Relaxed structures from a DFT study of IrO(MeCp) adsorbed on Ir(111)

They can include metastable forms and reference structures, such as a clean host or a free molecule. Learned potentials proposed many of the starting structures, and made any amorphous part.

A slab (C6H7Ir97O), relaxed in rev-vdW-DF2 with the first 64 atoms held:
111
Lattice="10.9144 0 0 -5.4572 9.4522 0 0 0 30" pbc="T T F"
Ir 1.364 0.788 6
Ir 4.093 0.788 6
Ir 6.822 0.788 6
Ir 9.55 0.788 6
Ir 0 3.151 6
Ir 2.729 3.151 6
Ir 5.457 3.151 6
Ir 8.186 3.151 6
Ir -1.364 5.514 6
Ir 1.364 5.514 6
Ir 4.093 5.514 6
Ir 6.822 5.514 6
Ir -2.729 7.877 6
Ir 0 7.877 6
Ir 2.729 7.877 6
Ir 5.457 7.877 6
Ir 0 0 8.228
Ir 2.729 0 8.228
Ir 5.457 0 8.228
Ir 8.186 0 8.228
Ir -1.364 2.363 8.228
Ir 1.364 2.363 8.228
Ir 4.093 2.363 8.228
Ir 6.822 2.363 8.228
Ir -2.729 4.726 8.228
Ir 0 4.726 8.228
Ir 2.729 4.726 8.228
Ir 5.457 4.726 8.228
Ir -4.093 7.089 8.228
Ir -1.364 7.089 8.228
Ir 1.364 7.089 8.228
Ir 4.093 7.089 8.228
Ir 0 1.575 10.456
Ir 2.729 1.575 10.456
Ir 5.457 1.575 10.456
Ir 8.186 1.575 10.456
Ir -1.364 3.938 10.456
Ir 1.364 3.938 10.456
Ir 4.093 3.938 10.456
Ir 6.822 3.938 10.456
Ir -2.729 6.301 10.456
Ir 0 6.301 10.456
Ir 2.729 6.301 10.456
Ir 5.457 6.301 10.456
Ir -4.093 8.665 10.456
Ir -1.364 8.665 10.456
Ir 1.364 8.665 10.456
Ir 4.093 8.665 10.456
Ir 1.364 0.788 12.684
Ir 4.093 0.788 12.684
Ir 6.822 0.788 12.684
Ir 9.55 0.788 12.684
Ir 0 3.151 12.684
Ir 2.729 3.151 12.684
Ir 5.457 3.151 12.684
Ir 8.186 3.151 12.684
Ir -1.364 5.514 12.684
Ir 1.364 5.514 12.684
Ir 4.093 5.514 12.684
Ir 6.822 5.514 12.684
Ir -2.729 7.877 12.684
Ir 0 7.877 12.684
Ir 2.729 7.877 12.684
Ir 5.457 7.877 12.684
Ir 1.356 2.365 14.899
Ir 4.084 2.363 14.894
Ir 6.822 2.36 14.896
Ir 9.55 2.358 14.901
Ir -2.72 4.723 14.893
Ir 0.009 4.739 14.921
Ir 5.462 4.718 14.891
Ir 2.734 4.752 14.943
Ir -4.09 7.088 14.9
Ir -1.352 7.089 14.909
Ir 1.375 7.096 14.902
Ir 4.094 7.083 14.891
Ir -0.007 9.45 14.881
Ir 2.731 9.438 14.915
Ir 5.432 9.431 14.94
Ir -2.731 9.451 14.889
Ir -0.006 1.556 17.088
Ir 2.725 1.567 17.08
Ir 5.456 1.58 17.077
Ir 8.189 1.591 17.085
Ir -1.348 3.927 17.084
Ir 1.373 3.906 17.083
Ir 4.12 3.903 17.082
Ir 6.842 3.923 17.084
Ir -2.703 6.292 17.081
Ir -0.003 6.299 17.122
Ir 5.538 6.26 17.06
Ir -4.074 8.655 17.083
Ir -1.389 8.679 17.07
Ir 1.326 8.75 17.104
Ir 2.806 6.222 17.207
Ir 4.094 8.649 17.158
O 3.387 7.454 18.745
Ir 1.416 7.233 19.204
H -1.217 6.073 19.95
H 0.534 3.891 20.053
H -0.833 8.738 20.255
C -0.338 6.542 20.388
C -0.14 7.954 20.555
C 0.994 4.361 20.936
C 0.812 5.839 20.908
H 2.058 4.089 20.956
C 1.152 8.144 21.163
C 1.728 6.836 21.371
H 1.605 9.099 21.414
H 0.511 3.935 21.832
H 2.722 6.635 21.766

A slab (C6H7Ir97O), relaxed in rev-vdW-DF2 with the first 64 atoms held:
111
Lattice="10.9144 0 0 -5.4572 9.4522 0 0 0 30" pbc="T T F"
Ir 1.364 0.788 6
Ir 4.093 0.788 6
Ir 6.822 0.788 6
Ir 9.55 0.788 6
Ir 0 3.151 6
Ir 2.729 3.151 6
Ir 5.457 3.151 6
Ir 8.186 3.151 6
Ir -1.364 5.514 6
Ir 1.364 5.514 6
Ir 4.093 5.514 6
Ir 6.822 5.514 6
Ir -2.729 7.877 6
Ir 0 7.877 6
Ir 2.729 7.877 6
Ir 5.457 7.877 6
Ir 0 0 8.228
Ir 2.729 0 8.228
Ir 5.457 0 8.228
Ir 8.186 0 8.228
Ir -1.364 2.363 8.228
Ir 1.364 2.363 8.228
Ir 4.093 2.363 8.228
Ir 6.822 2.363 8.228
Ir -2.729 4.726 8.228
Ir 0 4.726 8.228
Ir 2.729 4.726 8.228
Ir 5.457 4.726 8.228
Ir -4.093 7.089 8.228
Ir -1.364 7.089 8.228
Ir 1.364 7.089 8.228
Ir 4.093 7.089 8.228
Ir 0 1.575 10.456
Ir 2.729 1.575 10.456
Ir 5.457 1.575 10.456
Ir 8.186 1.575 10.456
Ir -1.364 3.938 10.456
Ir 1.364 3.938 10.456
Ir 4.093 3.938 10.456
Ir 6.822 3.938 10.456
Ir -2.729 6.301 10.456
Ir 0 6.301 10.456
Ir 2.729 6.301 10.456
Ir 5.457 6.301 10.456
Ir -4.093 8.665 10.456
Ir -1.364 8.665 10.456
Ir 1.364 8.665 10.456
Ir 4.093 8.665 10.456
Ir 1.364 0.788 12.684
Ir 4.093 0.788 12.684
Ir 6.822 0.788 12.684
Ir 9.55 0.788 12.684
Ir 0 3.151 12.684
Ir 2.729 3.151 12.684
Ir 5.457 3.151 12.684
Ir 8.186 3.151 12.684
Ir -1.364 5.514 12.684
Ir 1.364 5.514 12.684
Ir 4.093 5.514 12.684
Ir 6.822 5.514 12.684
Ir -2.729 7.877 12.684
Ir 0 7.877 12.684
Ir 2.729 7.877 12.684
Ir 5.457 7.877 12.684
Ir -0.001 0 14.893
Ir 2.736 0 14.895
Ir 6.825 2.348 14.9
Ir 1.369 2.382 14.925
Ir 4.098 2.353 14.903
Ir 9.553 2.352 14.9
Ir 0.005 4.73 14.91
Ir 2.735 4.728 14.908
Ir 5.465 4.719 14.893
Ir 8.189 4.718 14.892
Ir -4.09 7.085 14.897
Ir -1.363 7.094 14.88
Ir 1.369 7.083 14.915
Ir 4.096 7.091 14.882
Ir 0.027 9.426 14.936
Ir 2.709 9.425 14.939
Ir 0.009 1.561 17.082
Ir 2.738 1.558 17.084
Ir 5.467 1.567 17.09
Ir 8.197 1.566 17.087
Ir -1.379 3.9 17.088
Ir 4.136 3.898 17.085
Ir 6.838 3.921 17.081
Ir 1.378 3.957 17.129
Ir 2.827 6.246 17.105
Ir -2.724 6.283 17.073
Ir -0.076 6.26 17.099
Ir 5.475 6.291 17.075
Ir -4.081 8.653 17.081
Ir -1.389 8.653 17.074
Ir 4.14 8.652 17.074
Ir 1.376 8.631 17.224
O 1.386 7.99 19.037
Ir 1.367 6.028 19.235
H 1.493 3.038 19.801
H 4.176 3.834 19.819
C 1.408 4.016 20.269
H -0.817 4.372 20.293
C 0.181 4.708 20.567
C 3.95 4.439 20.713
H 4.595 5.328 20.695
C 2.508 4.81 20.76
C 0.508 5.909 21.278
C 1.941 5.977 21.38
H 4.211 3.835 21.599
H -0.199 6.656 21.627
H 2.511 6.789 21.826

A slab (C6H7Ir97O), relaxed in rev-vdW-DF2 with the first 64 atoms held:
111
Lattice="10.9144 0 0 -5.4572 9.4522 0 0 0 30" pbc="T T F"
Ir 1.364 0.788 6
Ir 4.093 0.788 6
Ir 6.822 0.788 6
Ir 9.55 0.788 6
Ir 0 3.151 6
Ir 2.729 3.151 6
Ir 5.457 3.151 6
Ir 8.186 3.151 6
Ir -1.364 5.514 6
Ir 1.364 5.514 6
Ir 4.093 5.514 6
Ir 6.822 5.514 6
Ir -2.729 7.877 6
Ir 0 7.877 6
Ir 2.729 7.877 6
Ir 5.457 7.877 6
Ir 0 0 8.228
Ir 2.729 0 8.228
Ir 5.457 0 8.228
Ir 8.186 0 8.228
Ir -1.364 2.363 8.228
Ir 1.364 2.363 8.228
Ir 4.093 2.363 8.228
Ir 6.822 2.363 8.228
Ir -2.729 4.726 8.228
Ir 0 4.726 8.228
Ir 2.729 4.726 8.228
Ir 5.457 4.726 8.228
Ir -4.093 7.089 8.228
Ir -1.364 7.089 8.228
Ir 1.364 7.089 8.228
Ir 4.093 7.089 8.228
Ir 0 1.575 10.456
Ir 2.729 1.575 10.456
Ir 5.457 1.575 10.456
Ir 8.186 1.575 10.456
Ir -1.364 3.938 10.456
Ir 1.364 3.938 10.456
Ir 4.093 3.938 10.456
Ir 6.822 3.938 10.456
Ir -2.729 6.301 10.456
Ir 0 6.301 10.456
Ir 2.729 6.301 10.456
Ir 5.457 6.301 10.456
Ir -4.093 8.665 10.456
Ir -1.364 8.665 10.456
Ir 1.364 8.665 10.456
Ir 4.093 8.665 10.456
Ir 1.364 0.788 12.684
Ir 4.093 0.788 12.684
Ir 6.822 0.788 12.684
Ir 9.55 0.788 12.684
Ir 0 3.151 12.684
Ir 2.729 3.151 12.684
Ir 5.457 3.151 12.684
Ir 8.186 3.151 12.684
Ir -1.364 5.514 12.684
Ir 1.364 5.514 12.684
Ir 4.093 5.514 12.684
Ir 6.822 5.514 12.684
Ir -2.729 7.877 12.684
Ir 0 7.877 12.684
Ir 2.729 7.877 12.684
Ir 5.457 7.877 12.684
Ir 0.003 0.013 14.915
Ir 8.194 0.026 14.94
Ir 1.356 2.359 14.907
Ir 4.095 2.362 14.898
Ir 6.826 2.358 14.891
Ir 9.545 2.368 14.901
Ir 0.013 4.721 14.887
Ir 2.739 4.725 14.888
Ir 5.49 4.707 14.937
Ir 8.191 4.713 14.916
Ir -4.087 7.087 14.902
Ir -1.358 7.088 14.892
Ir 1.377 7.088 14.89
Ir 4.106 7.091 14.905
Ir -2.727 9.449 14.897
Ir 0.007 9.445 14.894
Ir 5.404 1.539 17.058
Ir 0.03 1.567 17.127
Ir 2.727 1.569 17.082
Ir 1.413 3.948 17.067
Ir 4.097 3.932 17.084
Ir -1.314 4.017 17.095
Ir -2.711 6.321 17.081
Ir 0.022 6.303 17.078
Ir 2.744 6.292 17.083
Ir 5.483 6.283 17.088
Ir -1.358 8.649 17.086
Ir 1.365 8.633 17.079
Ir 4.111 8.63 17.085
Ir -4.083 8.653 17.089
Ir 8.143 1.494 17.212
Ir 6.844 3.927 17.17
O 7.559 2.733 18.744
Ir -1.377 2.524 19.203
H 1.076 1.121 20.075
H 1.06 3.833 20.061
C 0.28 1.753 20.461
C 0.271 3.191 20.453
H -0.931 5.723 20.506
C -0.971 3.646 21.039
C 9.976 1.3 21.075
H 9.669 0.264 21.196
H -2.466 5.179 21.223
C -1.375 5.065 21.267
C 9.21 2.454 21.408
H 8.2 2.446 21.813
H -1.033 5.405 22.259

A slab (C6H7Ir97O), relaxed in rev-vdW-DF2 with the first 64 atoms held:
111
Lattice="10.9144 0 0 -5.4572 9.4522 0 0 0 30" pbc="T T F"
Ir 1.364 0.788 6
Ir 4.093 0.788 6
Ir 6.822 0.788 6
Ir 9.55 0.788 6
Ir 0 3.151 6
Ir 2.729 3.151 6
Ir 5.457 3.151 6
Ir 8.186 3.151 6
Ir -1.364 5.514 6
Ir 1.364 5.514 6
Ir 4.093 5.514 6
Ir 6.822 5.514 6
Ir -2.729 7.877 6
Ir 0 7.877 6
Ir 2.729 7.877 6
Ir 5.457 7.877 6
Ir 0 0 8.228
Ir 2.729 0 8.228
Ir 5.457 0 8.228
Ir 8.186 0 8.228
Ir -1.364 2.363 8.228
Ir 1.364 2.363 8.228
Ir 4.093 2.363 8.228
Ir 6.822 2.363 8.228
Ir -2.729 4.726 8.228
Ir 0 4.726 8.228
Ir 2.729 4.726 8.228
Ir 5.457 4.726 8.228
Ir -4.093 7.089 8.228
Ir -1.364 7.089 8.228
Ir 1.364 7.089 8.228
Ir 4.093 7.089 8.228
Ir 0 1.575 10.456
Ir 2.729 1.575 10.456
Ir 5.457 1.575 10.456
Ir 8.186 1.575 10.456
Ir -1.364 3.938 10.456
Ir 1.364 3.938 10.456
Ir 4.093 3.938 10.456
Ir 6.822 3.938 10.456
Ir -2.729 6.301 10.456
Ir 0 6.301 10.456
Ir 2.729 6.301 10.456
Ir 5.457 6.301 10.456
Ir -4.093 8.665 10.456
Ir -1.364 8.665 10.456
Ir 1.364 8.665 10.456
Ir 4.093 8.665 10.456
Ir 1.364 0.788 12.684
Ir 4.093 0.788 12.684
Ir 6.822 0.788 12.684
Ir 9.55 0.788 12.684
Ir 0 3.151 12.684
Ir 2.729 3.151 12.684
Ir 5.457 3.151 12.684
Ir 8.186 3.151 12.684
Ir -1.364 5.514 12.684
Ir 1.364 5.514 12.684
Ir 4.093 5.514 12.684
Ir 6.822 5.514 12.684
Ir -2.729 7.877 12.684
Ir 0 7.877 12.684
Ir 2.729 7.877 12.684
Ir 5.457 7.877 12.684
Ir 8.196 0.002 14.893
Ir -1.353 2.394 14.926
Ir 1.356 2.36 14.875
Ir 4.099 2.358 14.883
Ir 6.842 2.368 14.889
Ir -2.708 4.725 14.925
Ir -0.001 4.721 14.914
Ir 2.724 4.729 14.941
Ir 5.463 4.726 14.899
Ir -1.384 7.069 14.907
Ir 1.37 7.07 14.933
Ir 4.074 7.072 14.931
Ir 6.826 7.078 14.91
Ir -2.732 9.443 14.882
Ir 0.007 9.448 14.883
Ir 5.459 9.447 14.897
Ir 0.018 1.544 17.081
Ir 2.748 1.546 17.066
Ir 5.48 1.567 17.076
Ir 8.205 1.583 17.075
Ir 1.475 3.803 17.104
Ir 4.149 3.897 17.078
Ir 6.816 3.915 17.063
Ir 5.477 6.289 17.079
Ir -0.057 6.428 17.058
Ir -4.09 8.669 17.072
Ir -1.361 8.694 17.06
Ir 1.383 8.713 17.077
Ir 4.103 8.676 17.078
Ir -2.733 6.313 17.206
Ir 2.768 6.307 17.229
Ir -1.331 3.941 17.325
Ir 0.775 5.181 18.997
O 2.373 6.166 19.201
C -2.532 5.757 19.335
C -1.916 4.373 19.38
H 8.316 3.546 19.622
H 7.308 5.808 19.576
H -1.531 8.639 19.584
C -1.705 6.608 20.196
C -0.716 4.482 20.269
C -1.945 8.049 20.434
H -3.019 8.285 20.457
C -0.682 5.855 20.774
H -0.386 3.616 20.854
H -1.454 8.405 21.35
H -0.025 6.221 21.565

A slab (C6H7Ir97O), relaxed in rev-vdW-DF2 with the first 64 atoms held:
111
Lattice="10.9144 0 0 -5.4572 9.4522 0 0 0 30" pbc="T T F"
Ir 1.364 0.788 6
Ir 4.093 0.788 6
Ir 6.822 0.788 6
Ir 9.55 0.788 6
Ir 0 3.151 6
Ir 2.729 3.151 6
Ir 5.457 3.151 6
Ir 8.186 3.151 6
Ir -1.364 5.514 6
Ir 1.364 5.514 6
Ir 4.093 5.514 6
Ir 6.822 5.514 6
Ir -2.729 7.877 6
Ir 0 7.877 6
Ir 2.729 7.877 6
Ir 5.457 7.877 6
Ir 0 0 8.228
Ir 2.729 0 8.228
Ir 5.457 0 8.228
Ir 8.186 0 8.228
Ir -1.364 2.363 8.228
Ir 1.364 2.363 8.228
Ir 4.093 2.363 8.228
Ir 6.822 2.363 8.228
Ir -2.729 4.726 8.228
Ir 0 4.726 8.228
Ir 2.729 4.726 8.228
Ir 5.457 4.726 8.228
Ir -4.093 7.089 8.228
Ir -1.364 7.089 8.228
Ir 1.364 7.089 8.228
Ir 4.093 7.089 8.228
Ir 0 1.575 10.456
Ir 2.729 1.575 10.456
Ir 5.457 1.575 10.456
Ir 8.186 1.575 10.456
Ir -1.364 3.938 10.456
Ir 1.364 3.938 10.456
Ir 4.093 3.938 10.456
Ir 6.822 3.938 10.456
Ir -2.729 6.301 10.456
Ir 0 6.301 10.456
Ir 2.729 6.301 10.456
Ir 5.457 6.301 10.456
Ir -4.093 8.665 10.456
Ir -1.364 8.665 10.456
Ir 1.364 8.665 10.456
Ir 4.093 8.665 10.456
Ir 1.364 0.788 12.684
Ir 4.093 0.788 12.684
Ir 6.822 0.788 12.684
Ir 9.55 0.788 12.684
Ir 0 3.151 12.684
Ir 2.729 3.151 12.684
Ir 5.457 3.151 12.684
Ir 8.186 3.151 12.684
Ir -1.364 5.514 12.684
Ir 1.364 5.514 12.684
Ir 4.093 5.514 12.684
Ir 6.822 5.514 12.684
Ir -2.729 7.877 12.684
Ir 0 7.877 12.684
Ir 2.729 7.877 12.684
Ir 5.457 7.877 12.684
Ir 5.461 0.019 14.925
Ir -1.358 2.356 14.892
Ir 1.366 2.355 14.893
Ir 4.097 2.368 14.911
Ir 6.827 2.363 14.907
Ir -2.726 4.728 14.882
Ir 0.003 4.722 14.897
Ir 2.73 4.731 14.881
Ir 5.461 4.72 14.915
Ir -1.365 7.088 14.892
Ir 1.371 7.09 14.896
Ir 4.119 7.064 14.937
Ir 6.801 7.061 14.939
Ir -2.727 9.441 14.9
Ir 2.733 9.441 14.904
Ir 5.461 9.437 14.899
Ir 2.714 1.536 17.088
Ir 8.23 1.535 17.085
Ir 0.015 1.558 17.081
Ir 5.468 1.594 17.13
Ir -1.345 3.926 17.075
Ir 1.37 3.922 17.073
Ir 4.021 3.896 17.104
Ir 6.923 3.883 17.101
Ir -2.681 6.289 17.073
Ir 0.011 6.29 17.081
Ir 2.704 6.29 17.074
Ir -1.355 8.648 17.082
Ir 1.374 8.649 17.084
Ir -4.082 8.654 17.086
Ir 4.102 8.657 17.091
Ir 5.468 6.268 17.224
O 5.463 5.626 19.037
Ir 5.487 3.663 19.235
H 5.36 0.673 19.803
H 2.673 1.469 19.792
C 5.438 1.652 20.271
H 7.661 2.015 20.315
C 6.66 2.348 20.578
C 2.891 2.067 20.694
H 2.242 2.953 20.68
C 4.331 2.443 20.752
C 6.322 3.55 21.285
C 4.888 3.612 21.375
H 2.627 1.451 21.57
H 7.024 4.3 21.641
H 4.31 4.422 21.815

A slab (C6H7Ir97O), relaxed in rev-vdW-DF2 with the first 64 atoms held:
111
Lattice="10.9144 0 0 -5.4572 9.4522 0 0 0 30" pbc="T T F"
Ir 1.364 0.788 6
Ir 4.093 0.788 6
Ir 6.822 0.788 6
Ir 9.55 0.788 6
Ir 0 3.151 6
Ir 2.729 3.151 6
Ir 5.457 3.151 6
Ir 8.186 3.151 6
Ir -1.364 5.514 6
Ir 1.364 5.514 6
Ir 4.093 5.514 6
Ir 6.822 5.514 6
Ir -2.729 7.877 6
Ir 0 7.877 6
Ir 2.729 7.877 6
Ir 5.457 7.877 6
Ir 0 0 8.228
Ir 2.729 0 8.228
Ir 5.457 0 8.228
Ir 8.186 0 8.228
Ir -1.364 2.363 8.228
Ir 1.364 2.363 8.228
Ir 4.093 2.363 8.228
Ir 6.822 2.363 8.228
Ir -2.729 4.726 8.228
Ir 0 4.726 8.228
Ir 2.729 4.726 8.228
Ir 5.457 4.726 8.228
Ir -4.093 7.089 8.228
Ir -1.364 7.089 8.228
Ir 1.364 7.089 8.228
Ir 4.093 7.089 8.228
Ir 0 1.575 10.456
Ir 2.729 1.575 10.456
Ir 5.457 1.575 10.456
Ir 8.186 1.575 10.456
Ir -1.364 3.938 10.456
Ir 1.364 3.938 10.456
Ir 4.093 3.938 10.456
Ir 6.822 3.938 10.456
Ir -2.729 6.301 10.456
Ir 0 6.301 10.456
Ir 2.729 6.301 10.456
Ir 5.457 6.301 10.456
Ir -4.093 8.665 10.456
Ir -1.364 8.665 10.456
Ir 1.364 8.665 10.456
Ir 4.093 8.665 10.456
Ir 1.364 0.788 12.684
Ir 4.093 0.788 12.684
Ir 6.822 0.788 12.684
Ir 9.55 0.788 12.684
Ir 0 3.151 12.684
Ir 2.729 3.151 12.684
Ir 5.457 3.151 12.684
Ir 8.186 3.151 12.684
Ir -1.364 5.514 12.684
Ir 1.364 5.514 12.684
Ir 4.093 5.514 12.684
Ir 6.822 5.514 12.684
Ir -2.729 7.877 12.684
Ir 0 7.877 12.684
Ir 2.729 7.877 12.684
Ir 5.457 7.877 12.684
Ir 1.379 2.347 14.91
Ir 4.088 2.342 14.903
Ir -1.345 2.366 14.907
Ir 6.819 2.359 14.89
Ir -2.718 4.748 14.908
Ir 0.004 4.747 14.919
Ir 2.732 4.718 14.888
Ir 5.461 4.721 14.888
Ir -4.075 7.117 14.931
Ir -1.369 7.107 14.906
Ir 1.355 7.091 14.895
Ir 4.102 7.089 14.891
Ir -5.439 9.44 14.905
Ir -2.721 9.436 14.94
Ir -0.014 9.435 14.909
Ir 2.73 9.447 14.892
Ir -0.021 1.579 17.064
Ir 2.764 1.583 17.148
Ir 5.498 1.579 17.061
Ir 8.192 1.573 17.076
Ir -1.352 3.909 17.081
Ir 1.393 3.93 17.078
Ir 4.104 3.938 17.074
Ir 6.817 3.91 17.076
Ir -2.81 6.243 17.107
Ir 0.084 6.276 17.137
Ir 2.741 6.292 17.071
Ir 5.441 6.274 17.065
Ir 4.077 8.649 17.07
Ir 1.404 8.668 17.074
Ir -1.309 8.681 17.238
Ir -4.13 8.645 17.291
Ir -1.406 6.377 19.13
C 1.435 0.269 19.23
C 2.746 0.99 19.193
C -1.685 9.325 19.26
C -3.827 8.309 19.425
H 0.519 0.793 19.528
H 4.723 0.139 19.737
H 6.313 7.661 19.841
C -2.376 8.097 19.794
H 3.873 2.646 20.032
H 2.108 2.878 20.063
C 2.91 2.134 20.177
O -1.268 5.288 20.463
H -2.264 7.959 20.892
H 2.878 1.744 21.212
